Relaxed surfaces of ScPt5Ge (P4/mmm)

Miller indices refer to the conventional cell with roughly a = 4.0 Å, c = 7.2 Å. A slab's termination, or an adsorbate's site, needn't be the most stable one. Unless it was free, the lattice is the bulk crystal's, which may come from another functional.

A (001) slab (4 Ge, 20 Pt and 4 Sc atoms), relaxed in r2SCAN:
28
Lattice="5.5934 0 0 0 5.5934 0 0 0 29.459" pbc="T T F"
Ge 0 0 7.691
Pt 1.424 1.424 9.101
Pt 4.169 1.424 9.101
Pt 1.424 4.169 9.101
Pt 4.169 4.169 9.101
Sc 0 0 11.005
Pt 2.797 0 11.09
Pt 0 2.797 11.09
Sc 2.797 2.797 11.152
Pt 1.392 1.392 13.141
Pt 4.202 1.392 13.141
Pt 1.392 4.202 13.141
Pt 4.202 4.202 13.141
Ge 0 0 14.75
Ge 2.797 2.797 14.709
Pt 1.405 1.405 16.318
Pt 4.188 1.405 16.318
Pt 1.405 4.188 16.318
Pt 4.188 4.188 16.318
Sc 0 0 18.307
Pt 2.797 0 18.369
Pt 0 2.797 18.369
Sc 2.797 2.797 18.454
Pt 1.373 1.373 20.358
Pt 4.221 1.373 20.358
Pt 1.373 4.221 20.358
Pt 4.221 4.221 20.358
Ge 2.797 2.797 21.769

A (001) slab (2 Ge, 10 Pt and 2 Sc atoms), relaxed in r2SCAN with the first 7 atoms held:
14
Lattice="3.9552 0 0 0 3.9552 0 0 0 27.87" pbc="T T F"
Sc 0 0 11.09
Pt 1.978 1.978 11.09
Pt 1.978 0 13.14
Pt 0 1.978 13.14
Ge 0 0 14.73
Pt 1.978 0 16.319
Pt 0 1.978 16.319
Ge 0 0 7.565
Pt 1.978 0 9.032
Pt 0 1.978 9.032
Sc 0 0 18.448
Pt 1.978 1.978 18.354
Pt 1.978 0 20.298
Pt 0 1.978 20.298
